Relaxed structures: amorphous Ge50Si11Sb9S30

A learned potential made each cell by melting and quenching, and DFT then relaxed it at 0 K.

A cell of the glass, with its volume free (Ge48S29Sb8Si11), relaxed in r2SCAN+rVV10:
96
Lattice="13.2629 0 0 0 13.2629 0 0 0 13.2629" pbc="T T T"
Si 3.537 8.246 0.123
Si 0.729 11.454 0.079
Ge 9.302 4.967 0.296
S 8.166 6.971 0.381
S 0.936 0.272 0.671
S 4.366 12.601 0.81
Ge 7.68 0.081 0.987
Si 5.43 10.775 1.028
Ge 11.626 5.509 1.125
Ge 4.341 6.252 1.147
S 7.526 11.066 1.161
S 9.923 0.148 1.57
S 2.086 5.76 1.823
S 0.988 10.433 1.996
Ge 4.551 2.894 2.072
Si 2.782 9.236 2.07
Ge 5.537 0.639 2.305
Sb 8.808 3.443 2.444
S 11.113 7.452 2.381
Ge 8.673 7.911 2.505
Ge 11.463 3.681 2.803
Ge 12.667 1.447 2.912
S 4.678 9.914 2.858
Ge 5.514 5.119 2.98
Sb 2.112 2.612 3.134
Ge 2.32 7.339 3.489
Ge 7.928 5.674 3.618
Si 9.99 13.025 3.655
S 11.367 11.467 4.083
Sb 1.971 0.051 4.494
Ge 11.531 7.017 4.644
S 10.769 1.474 4.736
Ge 4.057 6.043 4.7
S 8.138 12.864 4.665
Sb 4.869 13.124 4.806
Ge 0.49 7.954 5.011
Ge 11.696 4.55 5.105
Ge 2.89 3.95 5.233
Ge 4.574 2.205 6.089
Ge 7.362 5.582 6.099
S 5.82 9.094 6.113
Ge 0.674 4.314 6.171
Sb 9.934 8.422 6.29
Ge 9.542 0.283 6.42
Sb 0.667 10.232 6.386
Ge 11.089 11.5 6.421
Ge 5.272 6.915 6.707
Ge 6.623 3.346 6.811
Ge 0.933 6.547 6.924
Ge 1.538 0.913 7.086
Ge 10.489 4.137 7.295
S 12.835 12.966 7.543
Ge 8.744 2.353 7.594
Ge 9.196 6.22 7.692
S 7.059 11.991 7.722
Si 12.027 8.899 7.799
Ge 3.035 7.192 7.881
Si 5.91 10.148 7.919
Sb 3.982 0.457 8.096
Ge 0.809 3.024 8.156
Ge 2.271 9.403 8.425
S 12.805 7.095 8.694
S 4.084 10.635 8.948
Ge 11.84 2.938 8.976
Ge 6.135 3.665 9.201
S 11.126 10.126 9.35
Sb 5.926 6.24 9.535
S 7.152 9.399 9.508
Ge 11.761 0.392 9.57
Ge 4.159 2.427 9.816
Si 7.412 11.501 9.81
Ge 2.255 3.878 9.98
Ge 3.226 6.126 10.026
Ge 8.149 2.53 10.109
Ge 8.578 6.501 10.173
S 0.696 0.552 10.454
Ge 1.218 9.35 10.71
S 9.145 12.116 10.813
S 5.946 12.487 10.967
Ge 11.81 4.187 11.081
Ge 9.362 4.419 11.165
Si 12.158 9.621 11.186
Ge 7.722 0.489 11.653
Ge 1.953 7.288 11.793
Ge 9.026 8.454 11.819
S 4.609 1.678 11.916
S 2.231 10.99 11.949
S 11.339 7.852 11.995
Si 0.366 1.559 12.271
Ge 1.669 3.56 12.386
S 11.645 2.307 12.534
S 5.104 5.034 12.616
Ge 0.209 5.531 12.585
S 5.199 9.393 12.644
S 11.988 11.248 12.608
Si 3.95 3.32 13.063

A cell of the glass, with its volume free (Ge51S30Sb10Si11), relaxed in r2SCAN+rVV10:
102
Lattice="13.5807 0 0 0 13.5807 0 0 0 13.5807" pbc="T T T"
Ge 5.238 8.072 0.126
S 0.136 13.453 0.187
Ge 6.67 6.067 0.449
Ge 9.041 6.85 0.358
Ge 12.391 5.507 0.756
Si 1.544 1.311 0.894
S 11.02 11.658 0.981
Sb 10.078 4.234 1.245
S 3.323 0.11 1.319
Ge 0.891 4.179 1.462
Ge 4.918 1.87 1.556
Si 12.161 13.319 1.702
S 12.477 7.518 1.822
Si 7.51 10.65 1.837
Ge 8.588 0.851 1.914
S 2.777 5.605 1.937
Ge 10.916 1.798 2.098
Ge 8.516 8.434 2.207
Ge 9.271 12.133 2.422
Ge 4.781 8.655 2.552
S 0.966 2.255 2.717
Ge 4.244 3.971 2.736
Ge 6.472 5.09 2.693
Sb 5.411 11.226 3.215
Sb 6.438 0.845 3.488
Ge 8.478 3.676 3.512
Ge 6.674 7.422 3.516
Ge 3.067 7.272 3.745
Si 13.105 7.138 3.812
S 0.017 5.112 4.138
S 1.172 8.45 4.186
Sb 12.818 12.953 4.244
Ge 9.899 9.148 4.29
Ge 11.638 1.86 4.512
Ge 10.451 11.65 4.496
S 9.079 5.408 4.928
Si 4.004 3.751 5.065
S 11.533 7.697 5.224
Ge 6.133 2.701 5.453
Ge 11.827 4.246 5.484
Ge 6.204 10.582 5.716
Ge 9.542 1.56 5.759
Ge 3.964 6.058 5.799
Sb 7.633 8.323 5.833
S 3.869 13.349 5.753
S 2.377 2.803 6.066
S 4.153 9.836 6.432
Ge 9.371 12.786 6.379
Ge 7.569 4.573 6.468
Ge 5.595 0.772 6.934
S 1.241 11.508 7.043
Si 3.351 11.724 6.987
Ge 6.054 6.52 7.143
Ge 7.095 12.425 7.126
Ge 12.977 8.522 7.237
S 11.935 10.615 7.355
S 2.401 5.972 7.484
Ge 9.064 3.02 7.688
Si 2.827 3.906 7.836
Sb 11.133 0.414 7.924
S 12.758 4.636 8.006
Ge 9.57 6.808 8.031
S 4.853 3.811 8.556
Ge 10.585 4.659 8.753
S 8.723 10.057 8.77
S 11.436 7.951 9.05
Si 10.84 10.062 9.075
Si 1.598 11.589 9.148
S 3.663 12.173 9.072
Ge 5.273 1.586 9.266
S 1.815 2.811 9.343
Ge 7.691 2.181 9.524
Ge 5.742 7.08 9.546
Sb 7.539 12.085 9.733
Si 0.191 4.062 9.836
Ge 5.528 9.57 9.756
Ge 9.41 0.43 9.993
S 1.298 9.596 9.992
Ge 8.116 6.587 10.082
S 0.508 12.872 10.342
Ge 3.848 5.73 10.615
Ge 7.828 4.244 10.917
S 0.769 5.793 10.943
S 11.209 11.028 10.87
S 12.627 2.752 11.018
Si 11.089 4.243 11.083
Ge 3.433 9.451 11.198
Ge 3.816 1.08 11.429
Ge 13.495 10.995 11.689
Sb 8.974 8.436 11.824
Sb 12.136 6.533 11.862
Ge 6.527 9.531 12.093
Sb 5.641 4.434 12.269
Ge 10.182 0.773 12.356
Ge 9.451 3.217 12.444
S 3.339 7.478 12.45
Ge 5.774 1.835 12.82
Ge 4.363 12.536 12.825
S 2.849 10.838 12.91
Ge 7.835 0.407 13.163
S 1.878 3.013 13.262
Ge 6.722 11.687 13.342

A cell of the glass, with its volume free (Ge49S30Sb8Si11), relaxed in r2SCAN+rVV10:
98
Lattice="13.4524 0 0 0 13.4524 0 0 0 13.4524" pbc="T T T"
Ge 3.416 6.924 0.005
Si 8.545 12.026 0.185
Sb 13.247 9.467 0.355
S 7.153 10.4 0.426
Ge 12.927 5.308 0.609
S 8.488 3.886 0.791
S 7.296 0.167 0.953
Si 5.911 11.985 1.077
Ge 1.774 1.704 1.241
S 6.851 7.078 1.235
S 3.42 9.019 1.227
S 0.058 0.185 1.273
S 10.214 11.67 1.459
Ge 11.001 6.561 1.631
Ge 1.102 3.964 1.875
Ge 3.059 5.489 2.101
Sb 5.261 3.932 2.248
Ge 9.356 4.997 2.646
Ge 3.199 0.761 3.049
Ge 13.136 9.642 2.994
Ge 4.756 12.27 3.123
Ge 6.974 5.802 3.167
Sb 10.53 1.358 3.287
Si 9.466 11.433 3.477
Si 12.059 7.535 3.578
S 8.175 9.746 3.687
Ge 13.327 3.676 3.937
Ge 1.817 9.076 4.081
Ge 4.847 2.24 4.236
Ge 2.352 6.646 4.184
Ge 11.723 11.21 4.315
Ge 10.841 3.811 4.432
Ge 3.548 10.727 4.521
Ge 12.493 0.047 4.676
Ge 0.082 5.952 4.663
Ge 6 0.066 4.823
Ge 1.502 0.356 4.807
S 10.719 7.905 5.211
Ge 8.342 12.739 5.253
Ge 6.163 6.795 5.409
Ge 1.267 2.613 5.668
Sb 5.353 9.298 5.795
Sb 9.278 1.705 5.91
Ge 3.872 5.859 5.901
Ge 3.559 3.384 6.021
Ge 11.687 9.709 6.223
Sb 8.038 10.131 6.17
S 0.648 9.436 6.25
Ge 2.849 12.296 6.265
S 8.93 5.277 6.52
Ge 11.652 0.915 6.845
S 4.857 13.267 6.773
Ge 12.84 5.863 7.03
Ge 7.499 6.688 7.72
Ge 0.059 2.295 7.751
Si 10.538 5.844 7.764
Ge 0.648 7.74 7.827
S 6.482 3.451 7.932
Ge 2.973 6.893 7.962
Ge 4.162 9.004 8.131
Ge 2.636 10.954 8.353
S 11.365 12.779 8.439
Ge 4.248 3.295 8.456
Ge 10.636 9.83 8.538
S 7.752 0.201 8.666
S 9.721 7.606 8.683
S 1.25 0.681 8.811
Ge 0.371 4.44 8.85
Si 6.834 1.917 9.38
S 10.404 4.345 9.366
Ge 12.773 8.932 9.509
Si 13.125 12.943 9.639
S 7.3 10.37 9.737
S 4.124 11.965 9.788
Sb 2.827 5.109 9.902
Si 5.227 10.159 9.901
Ge 0.73 10.835 9.929
S 4.808 1.77 10.174
Ge 7.938 5.027 10.208
Ge 12.208 5.048 10.622
Ge 7.192 12.534 10.752
S 8.001 2.616 11.062
Ge 12.455 7.369 11.367
S 12.414 0.235 11.506
S 4.642 8.995 11.615
S 9.339 12.297 11.739
S 8.826 6.412 11.9
S 5.843 5.011 12.05
Ge 1.376 11.055 12.269
Ge 5.923 2.652 12.373
S 2.18 1.415 12.478
S 12.224 3.823 12.477
Si 0.686 13.351 12.714
Ge 0.849 7.119 13.027
Si 3.536 10.258 12.954
Sb 10.618 8.408 13.06
S 4.278 12.247 13.202
Si 7.518 5.582 13.332

A cell of the glass, with its volume free (Ge51S30Sb10Si11), relaxed in r2SCAN+rVV10:
102
Lattice="13.6322 0 0 0 13.6322 0 0 0 13.6322" pbc="T T T"
Ge 7.601 6.601 0
S 3.932 5.039 0.25
Sb 3.823 0.852 0.373
Ge 0.314 4.149 0.405
Ge 6.211 4.535 0.426
Ge 12.045 7.236 0.583
Ge 12.279 11.589 0.603
Ge 10.047 3.358 1.445
S 11.835 1.965 1.523
Ge 5.884 2.381 1.683
Ge 11.903 9.398 1.747
Ge 3.536 10.14 1.69
Ge 8.104 11.177 1.691
Ge 8.236 1.598 1.923
Ge 10.709 5.717 2.164
Sb 6.068 9.448 2.167
Sb 2.021 8.002 2.323
Sb 8.413 6.942 2.543
Ge 9.576 9.378 2.561
Ge 11.886 13.237 2.605
Ge 9.289 13.074 2.783
S 1.582 1.781 2.884
Ge 13.373 3.331 2.871
S 4.748 3.296 3.452
S 4.995 12.826 3.458
Ge 13.485 8.999 3.627
S 1.468 12.235 3.63
Ge 3.635 6.492 4.041
Ge 3.509 11.094 3.951
S 1.873 4.962 4.306
S 11.44 5.622 4.373
Si 1.617 0.561 4.596
Ge 12.022 11.734 4.791
Ge 9.978 10.304 4.862
S 8.786 12.379 4.998
Si 5.989 3.213 5.118
S 7.847 4.315 5.111
Si 12.717 7.198 5.095
Ge 12.568 2.567 5.342
Ge 0.559 10.718 5.338
Si 5.072 13.545 5.432
S 6.458 7.512 5.542
S 10.395 1.821 5.588
S 6.671 1.315 5.738
Si 1.115 6.226 5.836
S 0.067 0.662 6.011
S 2.777 7.63 6.046
S 3.202 0.704 6.084
Ge 10.667 13.302 6.182
Si 6.64 5.547 6.323
Ge 2.935 10.189 6.435
S 4.907 4.374 6.585
S 5.763 11.924 6.592
Ge 9.514 9.15 7.015
Ge 11.535 7.697 7.195
Si 7.356 8.133 7.395
Ge 12.777 3.876 7.539
S 1.059 5.159 7.663
S 13.259 9.011 8.064
S 7.291 6.112 8.305
S 5.881 9.11 8.512
Ge 11.248 5.613 8.591
Sb 9.634 13.16 8.666
Ge 5.572 12.437 8.827
S 0.021 2.219 8.914
Ge 9.491 10.525 9.012
Sb 8.33 2.305 9.062
Ge 3.335 11.397 9.312
S 13.363 12.165 9.344
Sb 5.547 1.451 9.372
Ge 9.007 4.969 9.542
Ge 7.144 10.676 9.599
Si 12.977 10.099 9.916
S 2.702 13.51 10.165
Sb 12.927 6.251 10.515
S 4.606 6.559 10.665
Si 12.697 2.038 10.773
Ge 10.99 0.267 10.873
S 2.738 3.614 10.884
Ge 10.856 9.828 10.949
Si 0.919 12.852 11.016
S 0.722 9.431 11.403
Ge 9.25 1.857 11.532
Ge 4.142 10.707 11.601
Si 4.222 4.81 11.754
Ge 9.109 5.977 11.836
S 6.125 3.688 11.855
Ge 11.034 7.477 11.924
Ge 6.614 10.593 11.946
Ge 12.413 4.088 12.017
Ge 5.653 1.274 12.071
S 0.389 1.037 12.186
Ge 10.676 11.843 12.354
Sb 3.806 8.195 12.453
Ge 10.071 3.88 12.65
Ge 0.73 11.276 12.813
Ge 2.118 2.717 12.933
Ge 8.276 12.01 13.027
Ge 7.824 0.783 13.154
Ge 6.275 8.584 13.318
Ge 3.034 11.727 13.53
Sb 0.945 6.736 13.561

A cell of the glass, with its volume free (Ge49S30Sb8Si11), relaxed in r2SCAN+rVV10:
98
Lattice="13.3282 0 0 0 13.3282 0 0 0 13.3282" pbc="T T T"
Ge 0.78 10.422 0.233
Si 10.348 2.656 0.632
Ge 1.974 6.736 0.587
Ge 4.533 2.92 0.747
S 6.671 6.826 0.731
Si 10.429 9.566 0.66
Ge 4.027 11.813 0.665
S 10.249 11.699 0.75
Ge 0.228 12.923 0.808
S 12.428 8.77 0.969
Sb 3.428 9.174 1.194
Ge 6.577 12.047 1.203
Sb 8.302 1.236 1.282
Ge 10.018 4.976 1.441
Ge 0.855 3.11 1.462
Ge 12.226 1.638 1.696
Ge 6.666 3.211 1.839
Si 7.644 5.385 1.954
Ge 2.36 12.895 2.099
Ge 2.876 1.91 2.193
Si 0.63 5.38 2.221
S 9.474 8.587 2.25
S 4.099 5.766 2.723
Ge 11.766 5.797 3.13
Ge 11.562 8.351 3.218
S 6.428 10.112 3.234
S 5.645 0.151 3.416
Ge 3.024 9.871 3.837
Ge 11.292 1.966 3.994
Ge 2.3 5.075 3.962
S 7.594 5.998 4.009
Ge 6.649 2.176 4.081
Si 8.908 1.206 4.205
S 13.145 11.865 4.248
S 8.901 12.317 4.246
Si 6.796 11.897 4.333
Ge 2.908 2.715 4.434
Ge 5.385 6.47 4.413
S 1.177 8.563 4.616
Ge 2.254 12.208 4.561
Ge 5.185 8.909 4.919
Ge 11.829 4.212 5.143
Ge 12.485 9.776 5.327
Ge 12.577 0.478 5.453
Ge 4.974 2.804 5.785
Ge 1.259 1.831 6.021
S 8.752 8.988 6.038
S 9.884 4.573 6.278
Ge 2.314 5.608 6.334
S 5.945 11.7 6.251
Ge 4.785 5.149 6.419
Si 1.824 7.885 6.63
Ge 8.826 0.956 6.693
Ge 0.447 4.051 6.853
Ge 6.729 8.265 6.925
S 3.608 8.732 7.344
Ge 11.088 0.314 7.428
Ge 7.706 12.323 7.588
Ge 4.75 1.389 7.795
Si 8.749 10.166 7.804
Ge 2.358 0.745 7.885
Sb 6.695 5.847 8.034
S 0.281 8.417 7.955
Ge 2.118 11.608 7.975
Si 10.008 3.582 8.157
S 8.217 2.469 8.345
S 11.666 2.249 8.527
S 10.71 9.916 8.591
S 7.155 9.31 8.937
Ge 11.498 11.931 9.162
Ge 6.052 13.114 9.186
Ge 0.47 4.405 9.357
Ge 2.221 8.784 9.365
S 10.14 5.233 9.535
Ge 1.713 2.296 9.671
Ge 2.167 6.28 9.81
Sb 4.196 11.253 9.757
Ge 0.498 11.738 9.942
Sb 4.276 2.91 10
Sb 4.667 5.66 10.613
S 10.096 12.805 10.732
Sb 7.277 0.838 11.372
S 0.207 9.974 11.365
Si 9.606 4.472 11.47
Sb 0.955 0.435 11.575
S 10.669 2.662 11.831
S 7.557 4.144 11.797
Ge 7.207 6.525 11.808
S 0.89 6.783 11.816
Ge 3.412 12.756 11.805
Ge 12.978 4.764 11.874
S 9.695 9.286 11.999
Ge 4.82 1.409 12.144
Si 9.386 11.387 12.134
S 7.255 11.678 12.05
S 1.598 3.422 12.618
S 10.21 6.088 12.764
Ge 3.431 4.862 13.003

A cell of the glass, with its volume free (Ge51S30Sb10Si11), relaxed in r2SCAN+rVV10:
102
Lattice="13.6548 0 0 0 13.6548 0 0 0 13.6548" pbc="T T T"
Ge 4.605 0.08 0.009
S 7.059 4.788 0.036
Ge 10.827 6.893 0.036
S 6.42 1.439 0.35
Si 5.521 3.382 0.345
Ge 10.875 11.734 0.308
Si 2.848 3.001 0.737
Si 1.221 11.243 0.702
Ge 4.973 11.32 0.703
S 2.615 0.874 0.801
Ge 0.728 4.158 0.997
Ge 12.728 10.277 1.178
Ge 0.729 6.677 1.31
Ge 8.499 9.633 1.488
Ge 2.703 8.112 1.638
S 9.191 11.781 1.76
S 4.363 3.552 2.148
Ge 10.573 3.167 2.365
Ge 10.952 6.595 2.54
S 4.361 6.893 2.538
Ge 6.325 10.159 2.458
S 2.089 11.832 2.576
S 13.373 0.863 2.722
Ge 12.984 3.095 2.786
S 9.653 1.157 2.94
Ge 9.961 8.723 3.238
Ge 7.159 4.803 3.27
Ge 1.928 9.702 3.412
S 6.522 0.228 3.536
Ge 13.324 6.585 3.521
Ge 11.746 10.346 3.473
Si 9.591 4.943 3.564
Ge 5.467 8.338 3.852
Si 6.488 11.828 4.137
Ge 13.45 8.865 4.333
Si 8.182 1.246 4.432
Si 0.318 0.652 4.77
S 2.343 1.274 4.892
S 4.453 11.886 4.938
Ge 11.361 12.415 4.88
S 7.224 3.108 5.047
Ge 7.061 6.68 4.956
Ge 3.744 9.633 5.014
Ge 13.089 3.769 5.137
Ge 1.377 5.228 5.062
S 0.072 12.299 5.301
Ge 8.938 8.173 5.368
Ge 10.877 4.795 5.601
S 7.951 11.691 5.634
S 12.738 1.752 6.109
S 4.061 3.989 6.184
S 8.868 0.819 6.439
Ge 12.887 9.043 6.732
Ge 5.343 13.403 6.697
Ge 7.713 9.764 6.793
Si 8.287 2.8 6.948
Sb 10.854 7.164 6.944
Ge 2.914 0.748 7.035
Ge 11.323 10.957 6.995
Sb 3.376 8.1 7.074
S 6.761 6.38 7.242
S 9.923 3.946 7.512
S 1.125 5.598 7.478
Ge 5.533 4.599 7.753
Si 2.685 4.223 7.856
Ge 5.464 9.574 7.939
Ge 1.284 9.357 8.158
S 4.938 11.788 8.276
Sb 1.716 12.076 8.255
S 1.986 2.285 8.488
S 6.815 2.879 8.49
Ge 9.438 10.247 8.451
Sb 12.637 12.21 8.964
S 4.04 5.027 9.349
Ge 9.438 7.91 9.317
Sb 12.107 1.286 9.462
Ge 8.868 11.716 10.318
Sb 9.398 0.676 10.439
Ge 5.649 9.366 10.399
S 11.382 7.607 10.454
S 9.366 4.863 10.701
Sb 0.736 8.529 10.697
Ge 2.652 12.063 10.778
Sb 4.728 0.078 10.989
Ge 6.41 11.629 10.966
S 12.948 4.797 11.121
Sb 7.449 7.464 11.242
Ge 3.206 9.659 11.174
Ge 12.85 10.76 11.252
Si 11.082 5.761 11.545
Ge 13.087 0.955 11.969
Ge 10.316 10.517 11.954
Ge 8.32 3.344 12.187
Ge 0.746 12.506 12.337
S 3.885 3.561 12.596
Ge 12.895 3.321 12.86
Sb 10.704 0.548 13.037
Si 9.183 8.585 12.995
S 6.862 11.184 13.116
Ge 12.968 8.125 13.47
Ge 10.444 3.195 13.594
Ge 3.093 9.863 13.601
